Relaxed point defects in Rb2ZnSnO4 (Pca21)

Each is one defect in a periodic cell, named by the atoms that it adds and removes. Nearby atoms may have rearranged, and its site needn't be the most stable one. Unless it was free, the lattice is the bulk crystal's, which may come from another functional.

One interstitial Sn atom (O64Rb32Sn17Zn16, charge +4), loosely relaxed in r2SCAN:
129
Lattice="0 -11.634 0 -11.6716 0 0 0 0 -16.8857" pbc="T T T"
O -8.043 -9.696 -16.755
O -2.24 -7.83 -16.591
O -8.263 -3.811 -16.527
O -2.287 -2.054 -16.527
Sn -8.538 -11.386 -15.89
Rb -11.354 -8.837 -15.948
Rb -5.572 -8.754 -15.857
Sn -2.79 -6.107 -15.855
Rb -11.368 -2.883 -15.921
Sn -8.635 -5.588 -15.825
Rb -5.596 -3.043 -15.755
Sn -2.764 -0.306 -15.801
O -1.063 -11.159 -15.2
O -6.92 -6.323 -15.226
O -1.119 -5.246 -15.22
O -6.894 -0.603 -15.219
O -9.691 -10.994 -14.353
O -3.901 -6.332 -14.264
O -9.77 -5.401 -14.203
O -3.857 -0.583 -14.195
Zn -11.539 -6.028 -14.067
Rb -2.723 -9.12 -13.942
Rb -8.508 -8.414 -13.875
Rb -8.557 -2.577 -13.89
Zn -11.471 -11.558 -13.81
Zn -5.727 -5.953 -13.753
Rb -2.589 -3.248 -13.833
Zn -5.693 -0.111 -13.78
O -11.523 -1.848 -13.31
O -6.186 -9.943 -13.236
O -0.381 -7.61 -13.194
O -6.209 -4.136 -13.078
O -0.131 -10.64 -12.111
O -6.02 -6.991 -12.149
O -5.883 -1.126 -12.057
Rb -8.543 -11.276 -11.695
Sn -5.703 -8.862 -11.682
Sn -11.525 -8.755 -11.682
Rb -2.805 -6.403 -11.695
Rb -8.449 -5.651 -11.701
Sn -5.713 -2.991 -11.616
Sn -11.312 -2.643 -11.573
Rb -2.727 -0.1 -11.598
O -1.01 -4.122 -11.471
O -3.824 -9.173 -11.202
O -9.67 -8.384 -11.15
O -9.466 -2.997 -11.074
O -3.926 -3.666 -10.829
O -6.822 -9.157 -10.087
O -0.991 -8.295 -10.143
O -0.748 -1.857 -10.07
Sn -2.144 -3.28 -9.957
O -6.47 -3.216 -9.768
Rb -11.184 -5.947 -9.715
Zn -2.767 -8.944 -9.58
Zn -8.596 -8.504 -9.502
Rb -5.859 -6.301 -9.504
Rb -5.747 -0.019 -9.514
Rb -11.4 -11.144 -9.352
Zn -8.495 -2.642 -9.397
O -8.36 -0.769 -8.97
Zn -4.745 -3.477 -8.853
O -8.42 -6.634 -8.847
O -2.396 -10.666 -8.725
O -1.852 -4.793 -8.73
O -3.309 -2.09 -8.651
O -3.539 -7.623 -8.346
O -9.093 -9.526 -7.92
O -9.068 -3.652 -7.876
Sn -2.984 -5.945 -7.535
O -4.577 -4.752 -7.451
Sn -3.014 -0.386 -7.478
Rb -0.205 -8.593 -7.352
Sn -8.861 -11.396 -7.348
Rb -6.028 -8.922 -7.289
Sn -8.927 -5.525 -7.317
Rb -0.046 -2.913 -7.28
O -4.791 -11.478 -6.881
O -10.681 -6.196 -6.777
O -10.59 -0.461 -6.769
Rb -6.55 -2.744 -6.719
O -1.862 -0.791 -5.974
O -2.051 -6.234 -5.868
O -7.68 -11.532 -5.798
O -7.76 -5.407 -5.745
Rb -3.022 -9.127 -5.381
Rb -9.027 -8.361 -5.262
Zn -0.187 -5.838 -5.255
Rb -3.039 -3.353 -5.252
Zn -0.127 -0.07 -5.288
Zn -5.824 -0.007 -5.201
Rb -9.208 -2.455 -5.057
Zn -6.112 -5.866 -4.984
O -11.534 -9.82 -4.89
O -5.395 -7.602 -4.847
O -11.53 -4.002 -4.749
O -5.263 -1.746 -4.554
O -5.498 -10.468 -3.71
O -11.56 -6.926 -3.672
O -5.432 -4.689 -3.68
O -11.489 -1.077 -3.639
Sn -0.142 -8.821 -3.221
Sn -5.851 -8.62 -3.193
Rb -8.867 -11.322 -3.054
Rb -3.015 -6.164 -3.073
Rb -9.057 -5.495 -3.073
Sn -5.861 -2.862 -3.066
Sn -0.2 -2.942 -3.134
Rb -3.039 -0.37 -3.109
O -1.966 -9.269 -2.675
O -7.7 -8.132 -2.741
O -7.764 -2.602 -2.694
O -2.046 -3.324 -2.637
O -10.523 -9.271 -1.813
O -4.714 -8.162 -1.672
O -10.614 -3.439 -1.719
O -4.822 -2.422 -1.481
Zn -8.827 -8.477 -1.167
Rb -5.951 -11.563 -1.092
Zn -3.02 -8.992 -1.073
Rb -0.21 -5.875 -1.08
Rb -6.063 -5.773 -1.081
Zn -8.886 -2.679 -1.105
Rb -0.187 -0.026 -1.063
Zn -3.074 -3.175 -1.009
O -9.394 -6.813 -0.255
O -3.546 -4.94 -0.319
O -9.337 -0.942 -0.334
O -3.514 -10.687 -0.209

One interstitial Sn atom (O64Rb32Sn17Zn16, charge +2), loosely relaxed in r2SCAN:
129
Lattice="0 -11.634 0 -11.6716 0 0 0 0 -16.8857" pbc="T T T"
O -8.095 -9.657 -16.688
O -8.145 -3.851 -16.65
O -2.308 -7.838 -16.6
O -2.38 -2.049 -16.471
Rb -11.405 -8.708 -15.851
Rb -11.422 -2.901 -15.915
Sn -8.593 -11.349 -15.843
Rb -5.581 -8.766 -15.808
Sn -2.792 -6.114 -15.811
Sn -8.64 -5.554 -15.816
Rb -5.558 -2.935 -15.819
Sn -2.793 -0.263 -15.791
O -1.087 -11.102 -15.237
O -1.119 -5.273 -15.224
O -6.899 -0.509 -15.224
O -6.967 -6.344 -15.15
O -9.754 -11.01 -14.303
O -9.808 -5.232 -14.267
O -3.914 -6.429 -14.24
O -3.892 -0.461 -14.179
Rb -8.441 -2.574 -14.001
Zn -11.563 -11.546 -13.771
Rb -2.701 -9.112 -13.832
Rb -8.608 -8.384 -13.819
Rb -2.667 -3.259 -13.778
Zn -5.724 -5.926 -13.721
Zn -11.627 -5.776 -13.75
Zn -5.74 -0.053 -13.723
O -0.104 -1.82 -13.358
O -0.273 -7.634 -13.259
O -6.243 -9.867 -13.2
O -5.911 -4.027 -13.23
O -0.333 -10.575 -12.119
O -6.011 -6.907 -12.057
O -0.362 -4.719 -12.118
O -6.006 -1.09 -12.051
Sn -11.241 -2.942 -11.866
Rb -8.587 -11.328 -11.693
Sn -11.595 -8.712 -11.663
Rb -8.555 -5.598 -11.665
Sn -5.737 -8.803 -11.638
Rb -2.883 -6.254 -11.609
Sn -5.767 -2.966 -11.619
Rb -2.787 -0.232 -11.556
O -9.359 -2.769 -11.377
O -3.872 -9.216 -11.171
O -9.714 -8.526 -11.142
O -3.919 -3.232 -10.759
O -1.074 -8.161 -10.154
O -0.488 -2.424 -10.195
O -6.853 -9.137 -10.05
O -6.803 -3.508 -10.047
Zn -2.146 -3.128 -9.965
Zn -2.785 -8.957 -9.576
Zn -8.591 -2.709 -9.581
Rb -11.417 -11.517 -9.538
Zn -8.662 -8.535 -9.512
Rb -11.514 -5.764 -9.546
Rb -5.814 -0.015 -9.494
Rb -5.951 -6.229 -9.392
O -8.562 -6.658 -8.916
O -8.418 -0.855 -8.929
O -2.263 -10.623 -8.702
O -2.716 -4.72 -8.74
Sn -4.423 -3.369 -8.562
O -2.845 -1.971 -8.34
O -3.64 -7.787 -8.249
O -9.278 -3.695 -8.046
O -9.115 -9.561 -7.911
Rb -0.178 -8.75 -7.388
Sn -9.009 -5.525 -7.387
Sn -2.971 -0.211 -7.369
Sn -8.95 -11.434 -7.35
Rb -6.129 -8.91 -7.255
Sn -3.141 -6.155 -7.336
Rb -0.183 -2.897 -7.349
O -4.805 -11.364 -6.898
O -10.741 -6.213 -6.79
O -4.757 -5.165 -6.776
Rb -6.883 -2.719 -6.772
O -10.702 -0.454 -6.758
O -7.741 -11.612 -5.814
O -1.953 -6.411 -5.839
O -7.799 -5.439 -5.845
O -1.985 -0.428 -5.713
Rb -3.062 -9.156 -5.282
Rb -9.006 -8.263 -5.301
Zn -5.951 -5.741 -5.263
Zn -0.154 -5.845 -5.223
Rb -2.998 -3.268 -5.205
Zn -5.854 -0.032 -5.243
Zn -0.141 -0.01 -5.201
Rb -9.367 -2.444 -4.983
O -11.357 -9.8 -4.787
O -5.445 -7.574 -4.84
O -0.006 -3.963 -4.774
O -5.308 -1.805 -4.658
O -5.565 -10.481 -3.745
O -11.434 -6.881 -3.628
O -5.685 -4.737 -3.616
O -11.523 -1.086 -3.579
Sn -0.11 -8.762 -3.175
Sn -5.913 -8.619 -3.23
Rb -8.911 -11.234 -3.084
Rb -3.115 -6.151 -3.064
Rb -8.895 -5.497 -3.062
Sn -0.231 -2.959 -3.097
Sn -5.915 -2.851 -3.112
Rb -3.101 -0.348 -3.029
O -1.965 -9.164 -2.688
O -7.78 -8.253 -2.744
O -7.778 -2.379 -2.704
O -2.058 -3.371 -2.572
O -10.577 -3.467 -1.751
O -10.592 -9.236 -1.693
O -4.78 -8.207 -1.688
O -4.82 -2.386 -1.567
Rb -6.034 -11.539 -1.105
Zn -3.064 -8.99 -1.084
Zn -8.866 -8.464 -1.124
Zn -8.876 -2.643 -1.112
Rb -0.196 -11.615 -1.025
Rb -0.197 -5.881 -1.041
Rb -6.068 -5.808 -1.019
Zn -3.122 -3.18 -0.975
O -3.524 -10.731 -0.296
O -9.357 -6.762 -0.287
O -3.588 -4.937 -0.262
O -9.371 -0.946 -0.268

One interstitial Sn atom (O64Rb32Sn17Zn16, charge +3, atomic moments summing to 0.7 μB), relaxed in r2SCAN:
129
Lattice="0 -11.634 0 -11.6716 0 0 0 0 -16.8857" pbc="T T T"
O -8.044 -9.688 -16.767
O -2.241 -7.833 -16.589
O -8.246 -3.82 -16.545
O -2.298 -2.058 -16.524
Sn -8.539 -11.374 -15.894
Rb -11.355 -8.824 -15.927
Rb -11.373 -2.885 -15.918
Rb -5.57 -8.766 -15.846
Sn -2.795 -6.11 -15.85
Sn -8.631 -5.589 -15.825
Sn -2.762 -0.306 -15.796
Rb -5.584 -3.031 -15.748
O -1.054 -11.162 -15.211
O -6.922 -6.349 -15.244
O -1.126 -5.245 -15.219
O -6.882 -0.581 -15.245
O -9.692 -10.975 -14.361
O -3.918 -6.352 -14.273
O -9.771 -5.396 -14.211
O -3.856 -0.564 -14.188
Zn -11.55 -5.995 -14.035
Rb -2.72 -9.135 -13.919
Rb -8.508 -8.409 -13.855
Rb -8.548 -2.557 -13.908
Zn -11.465 -11.571 -13.807
Zn -5.742 -5.942 -13.754
Rb -2.57 -3.241 -13.801
Zn -5.705 -0.123 -13.764
O -11.488 -1.852 -13.325
O -6.186 -9.942 -13.243
O -0.374 -7.608 -13.204
O -6.272 -4.138 -13.13
O -6.037 -7.004 -12.16
O -0.153 -10.626 -12.128
O -5.963 -1.151 -12.079
Rb -8.555 -11.306 -11.682
Sn -5.708 -8.87 -11.681
Sn -11.533 -8.749 -11.681
Rb -2.804 -6.411 -11.697
Rb -8.454 -5.642 -11.696
Sn -5.737 -3.027 -11.631
Sn -11.248 -2.681 -11.59
Rb -2.712 -0.117 -11.557
O -0.916 -4.187 -11.521
O -3.832 -9.184 -11.19
O -9.675 -8.39 -11.148
O -9.373 -2.977 -11.118
O -3.972 -3.761 -10.846
O -6.833 -9.173 -10.093
O -1.002 -8.292 -10.145
O -0.653 -1.909 -10.071
Sn -2.128 -3.31 -10.007
O -6.482 -3.222 -9.755
Rb -11.177 -5.958 -9.704
Zn -2.776 -8.951 -9.559
Zn -8.598 -8.506 -9.503
Rb -5.847 -6.287 -9.516
Rb -5.748 -0.048 -9.518
Rb -11.396 -11.16 -9.368
Zn -8.47 -2.657 -9.405
Zn -4.715 -3.481 -8.881
O -8.357 -0.776 -8.944
O -8.406 -6.641 -8.835
O -2.364 -10.644 -8.678
O -1.801 -4.802 -8.712
O -3.323 -2.063 -8.632
O -3.544 -7.632 -8.328
O -9.097 -9.52 -7.915
O -9.078 -3.65 -7.869
Sn -2.966 -5.939 -7.546
Sn -3.03 -0.382 -7.464
Rb -0.21 -8.609 -7.358
O -4.571 -4.757 -7.447
Sn -8.865 -11.39 -7.339
Rb -6.039 -8.887 -7.305
Sn -8.925 -5.522 -7.313
Rb -0.06 -2.889 -7.291
O -4.786 -11.389 -6.859
O -10.663 -6.221 -6.754
O -10.599 -0.442 -6.757
Rb -6.539 -2.749 -6.74
O -2.057 -6.245 -5.855
O -1.891 -0.742 -5.924
O -7.695 -11.519 -5.776
O -7.757 -5.411 -5.739
Rb -3.031 -9.124 -5.411
Rb -9.026 -8.356 -5.263
Zn -0.198 -5.84 -5.26
Rb -3.039 -3.344 -5.273
Zn -0.142 -0.052 -5.281
Zn -5.827 -11.623 -5.209
Rb -9.207 -2.451 -5.073
Zn -6.101 -5.866 -4.995
O -11.519 -9.807 -4.875
O -5.399 -7.608 -4.832
O -11.524 -4.002 -4.749
O -5.268 -1.737 -4.563
O -5.533 -10.478 -3.68
O -11.558 -6.912 -3.658
O -5.437 -4.687 -3.681
O -11.481 -1.072 -3.634
Sn -0.148 -8.806 -3.213
Sn -5.863 -8.622 -3.181
Rb -8.872 -11.313 -3.054
Rb -3.023 -6.168 -3.085
Rb -9.061 -5.488 -3.078
Sn -5.864 -2.856 -3.078
Sn -0.2 -2.937 -3.139
Rb -3.047 -0.362 -3.118
O -1.978 -9.254 -2.679
O -7.71 -8.116 -2.735
O -7.767 -2.59 -2.696
O -2.046 -3.319 -2.641
O -10.538 -9.264 -1.798
O -4.724 -8.161 -1.661
O -10.618 -3.434 -1.717
O -4.825 -2.429 -1.489
Zn -8.839 -8.462 -1.163
Rb -5.951 -11.573 -1.084
Zn -3.026 -8.992 -1.07
Rb -0.222 -5.862 -1.075
Rb -6.063 -5.765 -1.081
Zn -8.888 -2.678 -1.105
Rb -0.19 -0.023 -1.062
Zn -3.076 -3.177 -1.013
O -9.409 -6.798 -0.263
O -3.538 -4.949 -0.33
O -9.338 -0.94 -0.332
O -3.504 -10.7 -0.224

O in place of one Rb atom (O65Rb31Sn16Zn16, charge -1), loosely relaxed in r2SCAN:
128
Lattice="0 -11.634 0 -11.6716 0 0 0 0 -16.8857" pbc="T T T"
O -8.188 -3.859 -16.614
O -8.078 -9.669 -16.536
O -2.352 -2.006 -16.493
O -2.677 -7.896 -16.43
Rb -11.604 -8.271 -16.107
Rb -11.456 -3.124 -15.93
Sn -8.567 -11.4 -15.767
Rb -5.55 -8.719 -15.787
Sn -2.795 -6.04 -15.83
Sn -8.607 -5.582 -15.78
Rb -5.607 -2.99 -15.789
Sn -2.763 -0.229 -15.767
O -1.077 -11.005 -15.213
O -6.888 -6.319 -15.17
O -1.052 -5.412 -15.217
O -6.888 -0.588 -15.152
O -9.704 -11.201 -14.191
O -3.874 -6.077 -14.179
O -9.751 -5.307 -14.213
O -3.871 -0.437 -14.163
Rb -8.658 -8.39 -13.858
Rb -2.684 -9.047 -13.761
Rb -2.717 -3.267 -13.779
Rb -8.667 -2.554 -13.817
Zn -11.58 -11.557 -13.75
Zn -11.584 -5.785 -13.687
Zn -5.736 -5.822 -13.679
Zn -5.729 -0.044 -13.683
O -0.22 -7.668 -13.264
O -0.269 -1.813 -13.307
O -6.2 -9.824 -13.223
O -6.265 -3.988 -13.179
O -0.224 -10.584 -12.057
O -0.272 -4.72 -12.081
O -6.023 -6.883 -12.045
O -5.995 -1.04 -12.005
Sn -11.581 -2.833 -11.669
Rb -8.553 -11.306 -11.555
Sn -5.742 -8.777 -11.628
Sn -11.54 -8.701 -11.638
Rb -8.562 -5.497 -11.576
Sn -5.754 -2.942 -11.601
Rb -2.768 -6.136 -11.535
Rb -2.772 -0.294 -11.516
O -3.881 -9.18 -11.126
O -9.677 -8.328 -11.136
O -3.905 -3.418 -11.123
O -9.726 -2.479 -11.123
O -1.082 -2.349 -10.167
O -6.881 -9.23 -10.094
O -1.041 -8.19 -10.144
O -6.902 -3.397 -10.073
Rb -11.442 -11.595 -9.487
Zn -2.762 -8.958 -9.541
Zn -8.606 -8.459 -9.515
Rb -11.475 -5.759 -9.524
Rb -5.647 -5.825 -9.497
Zn -2.791 -3.136 -9.545
Zn -8.63 -2.636 -9.515
Rb -5.665 -0.016 -9.437
O -8.175 -6.685 -8.772
O -8.216 -0.865 -8.758
O -2.279 -10.675 -8.709
O -2.301 -4.84 -8.677
O -3.494 -7.788 -8.164
O -3.546 -1.94 -8.2
O -9.321 -9.579 -8.088
O -9.31 -3.754 -8.073
Rb -6.084 -8.67 -7.374
Sn -8.892 -5.534 -7.359
Rb -0.26 -2.857 -7.403
Sn -3.049 -0.236 -7.357
Sn -8.899 -11.341 -7.331
Rb -0.26 -8.746 -7.346
Sn -3.087 -6.055 -7.349
Rb -6.118 -2.86 -7.344
O -10.63 -6.302 -6.851
O -4.806 -5.29 -6.786
O -4.722 -11.05 -6.739
O -10.596 -0.479 -6.722
O -7.72 -11.118 -5.788
O -1.967 -6.308 -5.759
O -7.789 -5.337 -5.754
O -1.9 -0.565 -5.81
Zn -0.137 -5.759 -5.412
Rb -3.083 -9.05 -5.251
Rb -8.934 -8.334 -5.312
Rb -3.109 -3.285 -5.343
Rb -9.004 -2.591 -5.273
Zn -5.886 -11.57 -5.248
Zn -5.935 -5.757 -5.234
Zn -0.101 -0.031 -5.209
O -5.579 -7.638 -4.826
O -11.507 -3.961 -4.804
O -5.508 -1.799 -4.793
O -11.47 -9.793 -4.738
O -11.154 -7.043 -4.029
O -5.566 -10.554 -3.611
O -5.502 -4.71 -3.644
O -11.432 -1.083 -3.606
Sn -5.946 -8.674 -3.202
Sn -5.921 -2.852 -3.184
Rb -8.906 -11.356 -3.126
Sn -0.175 -2.954 -3.147
Rb -3.078 -0.34 -3.091
Sn -0.122 -8.837 -3.044
Rb -2.967 -6.045 -2.917
Rb -9.195 -5.557 -2.796
O -7.81 -8.335 -2.684
O -0.196 -6.788 -2.659
O -2.068 -3.162 -2.696
O -7.794 -2.5 -2.712
O -1.965 -9.326 -2.591
O -10.512 -9.411 -1.685
O -4.793 -8.173 -1.702
O -10.628 -3.361 -1.684
O -4.828 -2.361 -1.632
Zn -3.125 -9.011 -1.073
Rb -6.068 -5.78 -1.095
Zn -8.882 -2.664 -1.103
Rb -6.062 -11.595 -1.037
Zn -8.844 -8.56 -1.045
Zn -3.091 -3.103 -1.043
Rb -0.138 -0.137 -0.955
O -3.568 -10.758 -0.279
O -3.579 -4.838 -0.271
O -9.254 -0.922 -0.3
O -9.274 -6.842 -0.22

O in place of one Rb atom (O65Rb31Sn16Zn16, charge -3), loosely relaxed in r2SCAN:
128
Lattice="0 -11.634 0 -11.6716 0 0 0 0 -16.8857" pbc="T T T"
O -8.211 -9.546 -16.587
O -8.197 -3.728 -16.538
O -2.383 -1.94 -16.501
O -2.652 -7.896 -16.372
Rb -11.611 -8.643 -15.978
Rb -5.541 -8.722 -15.898
Rb -11.441 -2.871 -15.901
Sn -8.595 -11.303 -15.824
Sn -2.776 -6.045 -15.816
Sn -8.577 -5.516 -15.832
Rb -5.577 -2.902 -15.836
Sn -2.814 -0.171 -15.76
O -1.016 -5.311 -15.286
O -6.862 -6.277 -15.229
O -6.888 -0.468 -15.241
O -1.095 -11.061 -15.132
O -9.701 -11.117 -14.209
O -9.704 -5.347 -14.233
O -3.843 -6.022 -14.15
O -3.898 -0.518 -14.138
Rb -8.603 -8.312 -13.873
Rb -2.773 -9.037 -13.788
Zn -11.562 -5.769 -13.762
Rb -2.687 -3.236 -13.825
Rb -8.613 -2.464 -13.849
Zn -11.553 -11.538 -13.702
Zn -5.724 -5.786 -13.714
Zn -5.742 -0.013 -13.718
O -6.171 -9.779 -13.261
O -0.298 -7.637 -13.294
O -0.223 -1.799 -13.28
O -6.274 -3.957 -13.225
O -6.049 -6.84 -12.074
O -0.19 -4.731 -12.108
O -6.131 -1.026 -12.064
O -0.147 -10.549 -12.01
Sn -5.752 -8.732 -11.655
Sn -11.553 -8.634 -11.653
Sn -11.519 -2.847 -11.666
Rb -8.581 -5.437 -11.566
Sn -5.767 -2.909 -11.644
Rb -8.632 -11.254 -11.527
Rb -2.752 -6.081 -11.539
Rb -2.746 -0.282 -11.507
O -3.9 -9.162 -11.155
O -9.699 -8.178 -11.187
O -3.896 -3.35 -11.221
O -9.663 -2.441 -11.165
O -1.078 -8.111 -10.19
O -1.038 -2.393 -10.176
O -6.913 -9.201 -10.146
O -6.873 -3.398 -10.094
Zn -2.797 -8.877 -9.559
Zn -8.63 -8.409 -9.565
Zn -2.797 -3.097 -9.613
Rb -5.684 -11.598 -9.495
Rb -5.613 -5.803 -9.481
Rb -11.549 -5.688 -9.471
Zn -8.607 -2.64 -9.518
Rb -11.522 0 -9.433
O -8.123 -6.694 -8.769
O -2.303 -10.57 -8.729
O -2.388 -4.786 -8.729
O -8.144 -0.911 -8.726
O -3.613 -1.736 -8.515
O -9.435 -9.655 -8.311
O -3.589 -7.638 -8.298
O -9.472 -3.817 -8.243
Sn -8.92 -11.32 -7.406
Rb -0.322 -8.723 -7.381
Rb -6.082 -8.646 -7.365
Sn -8.926 -5.515 -7.417
Rb -5.907 -2.876 -7.362
Sn -3.058 -0.201 -7.426
Sn -3.047 -6.005 -7.334
Rb -0.451 -2.947 -7.178
O -10.588 -6.359 -6.847
O -10.579 -0.49 -6.761
O -4.719 -11.04 -6.749
O -4.73 -5.269 -6.665
O -1.821 -0.618 -5.991
O -7.746 -10.955 -5.888
O -1.781 -6.472 -5.931
O -7.756 -5.151 -5.902
Rb -8.925 -2.488 -5.374
Zn -0.11 -11.572 -5.258
Zn -5.963 -11.537 -5.314
Rb -9.109 -8.376 -5.28
Zn -6.004 -5.723 -5.26
Zn -11.658 -6.029 -5.196
Rb -3.06 -9.056 -5.04
O -5.695 -1.783 -4.863
O -11.615 -9.722 -4.81
O -5.614 -7.583 -4.832
O -11.288 -4.131 -4.757
O -11.277 -1.133 -3.784
O -5.64 -10.531 -3.694
O -11.036 -7.095 -3.743
Rb -3.175 -5.514 -3.57
O -5.942 -4.731 -3.573
Rb -3.131 -0.653 -3.474
Sn -5.986 -8.656 -3.225
Sn -0.046 -2.957 -3.248
Sn -6.008 -2.808 -3.227
Rb -8.985 -11.213 -3.1
Sn -0.393 -8.739 -3.07
Rb -8.867 -5.477 -3.115
O -7.846 -8.303 -2.717
O -7.812 -2.276 -2.672
O -1.878 -3.186 -2.601
O -1.825 -10.12 -2.546
O -1.852 -7.505 -2.42
O -10.693 -9.265 -1.68
O -4.82 -8.286 -1.717
O -10.568 -3.384 -1.709
O -4.79 -2.405 -1.736
Zn -2.911 -8.883 -1.354
Zn -9.016 -8.459 -1.154
Rb -0.187 -5.804 -1.203
Rb -5.94 -11.523 -1.111
Rb -5.914 -5.844 -1.056
Zn -3.046 -3.072 -1.054
Zn -8.882 -2.596 -1.097
Rb -0.261 -0.152 -1.121
O -9.301 -6.675 -0.338
O -9.362 -0.884 -0.258
O -3.539 -4.76 -0.198
O -3.633 -10.548 -0.087

O in place of one Rb atom (O65Rb31Sn16Zn16, charge -2, atomic moments summing to 0.9 μB), loosely relaxed in r2SCAN:
128
Lattice="0 -11.634 0 -11.6716 0 0 0 0 -16.8857" pbc="T T T"
O -8.204 -9.565 -16.6
O -8.183 -3.757 -16.569
O -2.391 -1.934 -16.534
O -2.616 -7.893 -16.39
Rb -5.558 -8.734 -15.868
Rb -11.549 -8.627 -15.927
Rb -11.446 -2.871 -15.883
Sn -8.602 -11.316 -15.82
Sn -2.781 -6.043 -15.81
Sn -8.597 -5.527 -15.834
Rb -5.578 -2.914 -15.835
Sn -2.8 -0.175 -15.76
O -1.016 -5.327 -15.3
O -1.08 -11.052 -15.168
O -6.886 -6.295 -15.235
O -6.893 -0.478 -15.244
O -9.713 -11.099 -14.216
O -3.866 -6.039 -14.169
O -9.721 -5.327 -14.24
O -3.904 -0.481 -14.159
Rb -2.761 -9.037 -13.764
Rb -8.596 -8.316 -13.848
Zn -11.572 -5.758 -13.752
Rb -2.696 -3.227 -13.817
Rb -8.608 -2.48 -13.847
Zn -11.56 -11.531 -13.704
Zn -5.751 -5.796 -13.717
Zn -5.757 -0.018 -13.712
O -6.174 -9.786 -13.256
O -0.297 -7.625 -13.289
O -0.243 -1.783 -13.281
O -6.262 -3.961 -13.232
O -6.056 -6.848 -12.08
O -0.219 -4.709 -12.118
O -6.113 -1.039 -12.066
O -0.177 -10.533 -12.027
Sn -11.528 -2.831 -11.668
Sn -5.757 -8.737 -11.65
Sn -11.559 -8.626 -11.648
Rb -8.581 -5.443 -11.562
Sn -5.765 -2.923 -11.64
Rb -8.621 -11.264 -11.536
Rb -2.758 -6.081 -11.544
Rb -2.757 -0.277 -11.497
O -9.702 -8.189 -11.179
O -3.895 -3.362 -11.215
O -9.669 -2.44 -11.164
O -3.903 -9.154 -11.147
O -1.082 -8.098 -10.187
O -1.041 -2.383 -10.171
O -6.917 -9.207 -10.142
O -6.879 -3.401 -10.095
Zn -2.796 -8.871 -9.556
Zn -8.631 -8.418 -9.56
Zn -2.794 -3.099 -9.613
Rb -5.691 -11.603 -9.493
Rb -5.617 -5.804 -9.482
Rb -11.545 -5.673 -9.486
Zn -8.608 -2.633 -9.519
Rb -11.505 -11.625 -9.449
O -8.122 -6.7 -8.766
O -2.285 -10.558 -8.719
O -2.375 -4.78 -8.712
O -8.146 -0.903 -8.722
O -3.606 -1.732 -8.513
O -9.429 -9.639 -8.276
O -3.57 -7.648 -8.266
O -9.464 -3.806 -8.233
Sn -8.904 -11.311 -7.397
Rb -0.314 -8.706 -7.407
Rb -6.081 -8.646 -7.372
Sn -8.921 -5.511 -7.428
Rb -5.898 -2.877 -7.366
Sn -3.055 -0.192 -7.433
Sn -3.045 -5.997 -7.327
Rb -0.454 -2.928 -7.208
O -10.588 -6.35 -6.848
O -10.561 -0.501 -6.758
O -4.711 -11.037 -6.736
O -4.736 -5.273 -6.665
O -1.83 -0.59 -5.976
O -7.744 -10.947 -5.866
O -1.802 -6.461 -5.894
O -7.779 -5.188 -5.879
Rb -8.918 -2.503 -5.403
Zn -0.091 -11.613 -5.287
Zn -5.959 -11.526 -5.305
Rb -9.068 -8.341 -5.312
Zn -6.009 -5.727 -5.266
Zn 0.001 -5.962 -5.247
Rb -3.071 -9.056 -5.125
O -11.591 -9.75 -4.818
O -5.587 -7.581 -4.819
O -11.273 -4.093 -4.765
O -5.684 -1.769 -4.847
O -5.615 -10.529 -3.67
O -11.104 -7.024 -3.74
O -11.335 -1.097 -3.731
O -5.931 -4.735 -3.575
Rb -3.21 -5.556 -3.531
Rb -3.139 -0.658 -3.482
Sn -5.976 -8.652 -3.22
Sn -0.053 -2.949 -3.24
Sn -6.007 -2.814 -3.227
Rb -8.945 -11.245 -3.115
Sn -0.249 -8.744 -3.129
Rb -8.87 -5.455 -3.106
O -7.837 -8.294 -2.72
O -7.82 -2.297 -2.676
O -1.895 -3.216 -2.63
O -1.843 -9.985 -2.539
O -1.874 -7.703 -2.443
O -10.665 -9.272 -1.688
O -4.809 -8.262 -1.708
O -10.588 -3.392 -1.699
O -4.791 -2.402 -1.74
Zn -2.978 -8.926 -1.222
Rb -0.223 -5.802 -1.201
Rb -5.954 -11.545 -1.094
Zn -8.973 -8.453 -1.142
Zn -3.051 -3.081 -1.074
Zn -8.89 -2.609 -1.096
Rb -0.236 -0.139 -1.092
Rb -5.934 -5.825 -1.04
O -9.349 -6.689 -0.331
O -3.503 -4.807 -0.263
O -9.373 -0.896 -0.257
O -3.597 -10.568 -0.136
